Relaxed structures from a DFT study of these cases:
- Co (P63/mmc)
- pseudomorphic Co on Al(110)

They can include metastable forms and reference structures, such as a clean host or a free molecule. Learned potentials proposed many of the starting structures, and made any amorphous part.

Whole layers (Al11Co, net moment 0.7 μB), relaxed in r2SCAN+rVV10 with the first 3 atoms held:
12
Lattice="2.821 0 0 0 3.9895 0 0 0 36.1" pbc="T T F"
Al 0 0 2
Al 1.411 1.995 3.411
Al 0 0 4.821
Al 1.411 1.995 6.209
Al 0 0 7.635
Al 1.411 1.995 9.062
Al 0 0 10.481
Al 1.411 1.995 11.862
Al 0 0 13.284
Al 1.411 1.995 14.675
Al 0 0 16.751
Co 1.411 1.995 16.944

Whole layers (Al11Co), relaxed in PBEsol with the first 3 atoms held:
12
Lattice="2.8386 0 0 0 4.0143 0 0 0 36.3245" pbc="T T F"
Al 0 0 2.012
Al 1.419 2.007 3.432
Al 0 0 4.851
Al 1.419 2.007 6.249
Al 0 0 7.679
Al 1.419 2.007 9.113
Al 0 0 10.534
Al 1.419 2.007 11.93
Al 0 0 13.356
Al 1.419 2.007 14.761
Al 0 0 16.775
Co 1.419 2.007 16.99

Whole layers (Al11Co), relaxed in PBEsol with the first 3 atoms held:
12
Lattice="2.8386 0 0 0 4.0143 0 0 0 36.3245" pbc="T T F"
Al 0 0 2.012
Al 1.419 2.007 3.432
Al 0 0 4.851
Al 1.42 2.007 6.251
Al 0.002 0 7.689
Al 1.422 2.007 9.122
Al 0.003 0 10.561
Al 1.423 2.007 11.947
Al 0.004 0 13.38
Al 1.424 2.007 14.747
Co 0.005 2.007 16.609
Al 1.424 0 16.872

Whole layers (Al11Co), relaxed in rev-vdW-DF2 with the first 3 atoms held:
12
Lattice="2.8594 0 0 0 4.0438 0 0 0 36.5913" pbc="T T F"
Al 0 0 2.027
Al 1.43 2.022 3.457
Al 0 0 4.887
Al 1.43 2.022 6.294
Al 0 0 7.734
Al 1.43 2.022 9.18
Al 0 0 10.613
Al 1.43 2.022 12.014
Al 0 0 13.454
Al 1.43 2.022 14.872
Al 0 0 16.99
Co 1.43 2.022 17.118

Whole layers (Al11Co), relaxed in rev-vdW-DF2 with the first 3 atoms held:
12
Lattice="2.8594 0 0 0 4.0438 0 0 0 36.5913" pbc="T T F"
Al 0 0 2.027
Al 1.43 2.022 3.457
Al 0 0 4.887
Al 1.428 2.022 6.294
Al 2.855 0 7.742
Al 1.424 2.022 9.186
Al 2.852 0 10.635
Al 1.42 2.022 12.027
Al 2.848 0 13.469
Al 1.417 2.022 14.848
Co 2.846 2.022 16.719
Al 1.416 0 17.014

Whole layers (Al11Co), relaxed in RPBE with the first 3 atoms held:
12
Lattice="2.8748 0 0 0 4.0656 0 0 0 36.7888" pbc="T T F"
Al 0 0 2.038
Al 1.437 2.033 3.476
Al 0 0 4.913
Al 1.437 2.033 6.329
Al 0 0 7.775
Al 1.437 2.033 9.229
Al 0 0 10.668
Al 1.437 2.033 12.081
Al 0 0 13.526
Al 1.437 2.033 14.945
Al 0 4.065 16.963
Co 1.437 2.032 17.216

Whole layers (Al11Co), relaxed in RPBE with the first 3 atoms held:
12
Lattice="2.8748 0 0 0 4.0656 0 0 0 36.7888" pbc="T T F"
Al 0 0 2.038
Al 1.437 2.033 3.476
Al 0 0 4.913
Al 1.438 2.033 6.329
Al 0.002 0 7.784
Al 1.439 2.033 9.233
Al 0.002 0 10.69
Al 1.439 2.033 12.093
Al 0.002 0 13.541
Al 1.439 2.033 14.931
Co 0.004 2.033 16.834
Al 1.441 0.001 17.094

Whole layers (Al11Co, net moment 0.2 μB), relaxed in r2SCAN+rVV10 with the first 3 atoms held:
12
Lattice="2.821 0 0 0 3.9895 0 0 0 36.1" pbc="T T F"
Al 0 0 2
Al 1.411 1.995 3.411
Al 0 0 4.821
Al 1.411 1.995 6.212
Al 0 0 7.643
Al 1.411 1.995 9.07
Al 0 0 10.501
Al 1.411 1.995 11.883
Al 0 0 13.295
Al 1.41 1.995 14.691
Co 0 1.995 16.561
Al 1.41 0 16.853

Whole layers (Al11Co2, net moment 2.7 μB), relaxed in r2SCAN+rVV10 with the first 3 atoms held:
13
Lattice="2.821 0 0 0 3.9895 0 0 0 36.1" pbc="T T F"
Al 0 0 2
Al 1.411 1.995 3.411
Al 0 0 4.821
Al 1.411 1.995 6.209
Al 0 0 7.634
Al 1.411 1.995 9.059
Al 0 0 10.475
Al 1.411 1.995 11.857
Al 0 0 13.273
Al 1.411 1.995 14.685
Al 0 0 17.041
Co 1.411 1.995 17.005
Co 0 1.995 18.814

Whole layers (Al11Co2, net moment 2.7 μB), relaxed in PBEsol with the first 3 atoms held:
13
Lattice="2.8386 0 0 0 4.0143 0 0 0 36.3245" pbc="T T F"
Al 0 0 2.012
Al 1.419 2.007 3.432
Al 0 0 4.851
Al 1.419 2.007 6.253
Al 0 0 7.679
Al 1.419 2.007 9.109
Al 0 0 10.53
Al 1.419 2.007 11.93
Al 0 0 13.365
Al 1.419 2.007 14.737
Al 0 0 16.296
Co 1.419 2.007 17.11
Co 1.419 0 18.229

Whole layers (Al11Co2, net moment 2.7 μB), relaxed in rev-vdW-DF2 with the first 3 atoms held:
13
Lattice="2.8594 0 0 0 4.0438 0 0 0 36.5913" pbc="T T F"
Al 0 0 2.027
Al 1.43 2.022 3.457
Al 0 0 4.887
Al 1.43 2.022 6.295
Al 0 0 7.73
Al 1.43 2.022 9.17
Al 0 0 10.601
Al 1.43 2.022 12.004
Al 0 0 13.452
Al 1.43 2.022 14.822
Al 0 0 16.403
Co 1.43 2.022 17.203
Co 1.43 0 18.347

Whole layers (Al11Co2, net moment 2.9 μB), relaxed in RPBE with the first 3 atoms held:
13
Lattice="2.8748 0 0 0 4.0656 0 0 0 36.7888" pbc="T T F"
Al 0 0 2.038
Al 1.437 2.033 3.476
Al 0 0 4.913
Al 1.437 2.033 6.331
Al 0 0 7.775
Al 1.437 2.033 9.222
Al 0 0 10.661
Al 1.437 2.033 12.077
Al 0 0 13.532
Al 1.437 2.033 14.915
Al 0 0 16.505
Co 1.437 2.033 17.331
Co 1.437 0 18.511

Whole layers (Al11Co2, net moment 3.5 μB), relaxed in r2SCAN+rVV10 with the first 3 atoms held:
13
Lattice="2.821 0 0 0 3.9895 0 0 0 36.1" pbc="T T F"
Al 0 0 2
Al 1.411 1.995 3.411
Al 0 0 4.821
Al 1.411 1.995 6.217
Al 0 0 7.642
Al 1.411 1.995 9.061
Al 0 0 10.482
Al 1.411 1.995 11.876
Al 0 0 13.318
Al 1.411 1.995 14.67
Al 0 0 16.262
Co 1.411 1.995 17.09
Co 1.411 0 18.309

Whole layers (Al11Co2, net moment 3.5 μB), relaxed in r2SCAN+rVV10 with the first 3 atoms held:
13
Lattice="2.821 0 0 0 3.9895 0 0 0 36.1" pbc="T T F"
Al 0 0 2
Al 1.411 1.995 3.411
Al 0 0 4.821
Al 1.412 1.995 6.218
Al 0.004 0 7.641
Al 1.418 1.995 9.068
Al 0.012 0 10.467
Al 1.423 1.995 11.908
Al 0.014 0 13.268
Al 1.404 1.995 14.804
Al 0.004 0 15.968
Co 2.815 1.995 17.39
Co 1.423 0 17.884

Whole layers (Al11Co2, net moment 3.5 μB), relaxed in r2SCAN+rVV10 with the first 3 atoms held:
13
Lattice="2.821 0 0 0 3.9895 0 0 0 36.1" pbc="T T F"
Al 0 0 2
Al 1.411 1.995 3.411
Al 0 0 4.821
Al 1.411 1.995 6.223
Al 0 0 7.645
Al 1.411 1.995 9.071
Al 0 0 10.473
Al 1.411 1.995 11.912
Al 0 0 13.282
Al 1.411 1.995 14.813
Al 0 0 15.995
Co 0 1.995 17.265
Co 0 0 18.436

Whole layers (Al11Co3, net moment 3.6 μB), relaxed in PBEsol with the first 3 atoms held:
14
Lattice="2.8386 0 0 0 4.0143 0 0 0 36.3245" pbc="T T F"
Al 0 0 2.012
Al 1.419 2.007 3.432
Al 0 0 4.851
Al 1.42 2.007 6.244
Al 0.001 0 7.681
Al 1.421 2.007 9.106
Al 0.002 0 10.554
Al 1.422 2.007 11.929
Al 0.004 0 13.359
Al 1.424 2.007 14.71
Al 1.425 0 16.668
Co 0.006 2.007 16.68
Co 1.425 2.007 18.595
Co 0.006 4.014 18.595

Whole layers (Al11Co3, net moment 4 μB), relaxed in rev-vdW-DF2 with the first 3 atoms held:
14
Lattice="2.8594 0 0 0 4.0438 0 0 0 36.5913" pbc="T T F"
Al 0 0 2.027
Al 1.43 2.022 3.457
Al 0 0 4.887
Al 1.43 2.022 6.292
Al 0 4.043 7.726
Al 1.43 2.021 9.168
Al 0 4.043 10.607
Al 1.43 2.02 11.998
Al 0 4.042 13.453
Al 1.43 2.02 14.823
Al 0 4.041 16.68
Co 1.43 2.019 17.159
Co 1.43 4.041 18.73
Co 0 2.019 19.029

Whole layers (Al11Co3, net moment 3.6 μB), relaxed in rev-vdW-DF2 with the first 3 atoms held:
14
Lattice="2.8594 0 0 0 4.0438 0 0 0 36.5913" pbc="T T F"
Al 0 0 2.027
Al 1.43 2.022 3.457
Al 0 0 4.887
Al 1.428 2.022 6.285
Al 2.856 0 7.734
Al 1.425 2.021 9.168
Al 2.853 4.043 10.63
Al 1.422 2.021 12.007
Al 2.85 4.043 13.448
Al 1.418 2.021 14.808
Co 2.846 2.021 16.782
Al 1.416 4.043 16.804
Co 1.417 2.021 18.729
Co 2.846 4.042 18.747

Whole layers (Al11Co3, net moment 4.2 μB), relaxed in RPBE with the first 3 atoms held:
14
Lattice="2.8748 0 0 0 4.0656 0 0 0 36.7888" pbc="T T F"
Al 0 0 2.038
Al 1.437 2.033 3.476
Al 0 0 4.913
Al 1.437 2.032 6.329
Al 0 4.065 7.773
Al 1.437 2.031 9.223
Al 0 4.064 10.668
Al 1.437 2.031 12.076
Al 0 4.063 13.534
Al 1.437 2.03 14.916
Al 0 4.062 16.723
Co 1.437 2.029 17.29
Co 1.437 4.061 18.839
Co 0 2.028 19.206

Whole layers (Al11Co3, net moment 3.9 μB), relaxed in RPBE with the first 3 atoms held:
14
Lattice="2.8748 0 0 0 4.0656 0 0 0 36.7888" pbc="T T F"
Al 0 0 2.038
Al 1.437 2.033 3.476
Al 0 0 4.913
Al 1.435 2.033 6.323
Al 2.868 0 7.779
Al 1.431 2.032 9.222
Al 2.864 0 10.689
Al 1.432 2.032 12.078
Al 2.869 0 13.527
Al 1.435 2.033 14.901
Al 1.435 0.001 16.925
Co 2.872 2.034 16.906
Co 2.873 0.003 18.918
Co 1.435 2.036 18.887

Whole layers (Al11Co3, net moment 5.5 μB), relaxed in r2SCAN+rVV10 with the first 3 atoms held:
14
Lattice="2.821 0 0 0 3.9895 0 0 0 36.1" pbc="T T F"
Al 0 0 2
Al 1.411 1.995 3.411
Al 0 0 4.821
Al 1.411 1.995 6.216
Al 0 0 7.641
Al 1.411 1.995 9.063
Al 0 0 10.484
Al 1.411 1.994 11.886
Al 0 3.989 13.312
Al 1.411 1.994 14.692
Al 0 3.988 16.207
Co 1.411 1.993 17.151
Co 0 0.006 18.635
Co 1.41 2.004 19.312

Whole layers (Al11Co3, net moment 5.1 μB), relaxed in r2SCAN+rVV10 with the first 3 atoms held:
14
Lattice="2.821 0 0 0 3.9895 0 0 0 36.1" pbc="T T F"
Al 0 0 2
Al 1.411 1.995 3.411
Al 0 0 4.821
Al 1.411 1.994 6.215
Al 0 3.989 7.638
Al 1.411 1.994 9.061
Al 0 3.989 10.486
Al 1.411 1.994 11.88
Al 0 3.988 13.317
Al 1.411 1.993 14.669
Al 0 3.988 16.308
Co 1.411 1.993 17.073
Co 1.411 3.988 18.403
Co 1.411 1.993 19.515

Whole layers (Al11Co3, net moment 5.5 μB), relaxed in r2SCAN+rVV10 with the first 3 atoms held:
14
Lattice="2.821 0 0 0 3.9895 0 0 0 36.1" pbc="T T F"
Al 0 0 2
Al 1.411 1.995 3.411
Al 0 0 4.821
Al 1.411 1.995 6.222
Al 0 0 7.64
Al 1.411 1.995 9.069
Al 0 0 10.465
Al 1.411 1.995 11.922
Al 0 0 13.269
Al 1.411 1.995 14.829
Al 0 0.001 15.949
Co 0 1.995 17.267
Co 1.411 0 17.999
Co 1.411 1.995 19.205

Whole layers (Al11Co3, net moment 4.4 μB), relaxed in r2SCAN+rVV10 with the first 3 atoms held:
14
Lattice="2.821 0 0 0 3.9895 0 0 0 36.1" pbc="T T F"
Al 0 0 2
Al 1.411 1.995 3.411
Al 0 0 4.821
Al 1.411 1.995 6.208
Al 0.001 0 7.642
Al 1.411 1.995 9.063
Al 0 0 10.501
Al 1.41 1.995 11.872
Al 2.82 0 13.291
Al 1.409 1.994 14.661
Co 2.82 1.994 16.629
Al 1.409 0 16.688
Co 1.409 1.994 18.556
Co 2.819 3.989 18.681

Whole layers (Al11Co3, net moment 4.8 μB), relaxed in r2SCAN+rVV10 with the first 3 atoms held:
14
Lattice="2.821 0 0 0 3.9895 0 0 0 36.1" pbc="T T F"
Al 0 0 2
Al 1.411 1.995 3.411
Al 0 0 4.821
Al 1.411 1.995 6.215
Al 0.002 0 7.639
Al 1.413 1.995 9.063
Al 0.003 0 10.485
Al 1.412 1.994 11.876
Al 0.002 0 13.309
Al 1.403 1.994 14.67
Al 0.033 3.989 16.395
Co 1.447 1.994 17.019
Co 1.447 3.989 18.525
Co 0.037 1.994 18.881

Whole layers (Al11Co, net moment 1.4 μB), relaxed in r2SCAN+rVV10 with the first 3 atoms held:
12
Lattice="2.821 0 0 0 3.9895 0 0 0 36.1" pbc="T T F"
Al 0 0 2
Al 1.411 1.995 3.411
Al 0 0 4.821
Al 1.411 1.99 6.209
Al 0 3.985 7.627
Al 1.411 1.989 9.05
Al 0 3.977 10.463
Al 1.411 1.982 11.86
Al 0 3.972 13.267
Al 1.411 2.002 14.616
Co 0 3.874 15.799
Al 1.411 1.685 17.121

Whole layers (Al11Co), relaxed in PBEsol with the first 3 atoms held:
12
Lattice="2.8386 0 0 0 4.0143 0 0 0 36.3245" pbc="T T F"
Al 0 0 2.012
Al 1.419 2.007 3.432
Al 0 0 4.851
Al 1.419 2.008 6.254
Al 0 0.002 7.683
Al 1.419 2.01 9.121
Al 0 0.003 10.512
Al 1.419 2.012 11.953
Al 0 0.004 13.31
Al 1.419 2.01 15.205
Co 0 0.002 15.619
Al 1.419 0.006 17.474

Whole layers (Al11Co), relaxed in rev-vdW-DF2 with the first 3 atoms held:
12
Lattice="2.8594 0 0 0 4.0438 0 0 0 36.5913" pbc="T T F"
Al 0 0 2.027
Al 1.43 2.022 3.457
Al 0 0 4.887
Al 1.43 2.021 6.299
Al 0 4.043 7.735
Al 1.43 2.02 9.185
Al 0 4.042 10.577
Al 1.43 2.019 12.033
Al 0 4.041 13.395
Al 1.43 2.018 15.327
Co 0 4.04 15.724
Al 1.43 4.04 17.595

Whole layers (Al11Co), relaxed in RPBE with the first 3 atoms held:
12
Lattice="2.8748 0 0 0 4.0656 0 0 0 36.7888" pbc="T T F"
Al 0 0 2.038
Al 1.437 2.033 3.476
Al 0 0 4.913
Al 1.437 2.033 6.332
Al 0 0 7.777
Al 1.437 2.033 9.233
Al 0 4.065 10.637
Al 1.437 2.032 12.096
Al 0 0 13.468
Al 1.437 2.033 15.395
Co 0 0 15.82
Al 1.437 4.065 17.713

Whole layers (Al11Co, net moment 0.3 μB), relaxed in r2SCAN+rVV10 with the first 3 atoms held:
12
Lattice="2.821 0 0 0 3.9895 0 0 0 36.1" pbc="T T F"
Al 0 0 2
Al 1.411 1.995 3.411
Al 0 0 4.821
Al 1.411 1.995 6.221
Al 0 0 7.646
Al 1.411 1.995 9.091
Al 0 0 10.473
Al 1.41 1.995 11.893
Al 2.821 0 13.258
Al 2.821 1.995 15.186
Co 1.41 0 15.266
Al 2.821 0 17.244

Whole layers (Al11Co), relaxed in PBEsol with the first 3 atoms held:
12
Lattice="2.8386 0 0 0 4.0143 0 0 0 36.3245" pbc="T T F"
Al 0 0 2.012
Al 1.419 2.007 3.432
Al 0 0 4.851
Al 1.419 2.007 6.263
Al 0 0 7.693
Al 1.419 2.007 9.149
Al 0 0 10.534
Al 1.419 2.007 11.973
Al 0 0 13.327
Co 1.419 0 15.328
Al 0 2.007 15.26
Al 0 0 17.309

Whole layers (Al11Co), relaxed in rev-vdW-DF2 with the first 3 atoms held:
12
Lattice="2.8594 0 0 0 4.0438 0 0 0 36.5913" pbc="T T F"
Al 0 0 2.027
Al 1.43 2.022 3.457
Al 0 0 4.887
Al 1.43 2.022 6.308
Al 0 0 7.747
Al 1.43 2.022 9.217
Al 0 0 10.605
Al 1.429 2.022 12.058
Al 0 0 13.419
Co 1.429 0 15.437
Al 0 2.022 15.373
Al 0 0 17.439

Whole layers (Al11Co), relaxed in RPBE with the first 3 atoms held:
12
Lattice="2.8748 0 0 0 4.0656 0 0 0 36.7888" pbc="T T F"
Al 0 0 2.038
Al 1.437 2.033 3.476
Al 0 0 4.913
Al 1.437 2.033 6.342
Al 0 0 7.79
Al 1.437 2.033 9.264
Al 0 0 10.664
Al 1.437 2.033 12.121
Al 0 0 13.494
Co 1.437 0 15.539
Al 0 2.033 15.468
Al 0 0 17.564
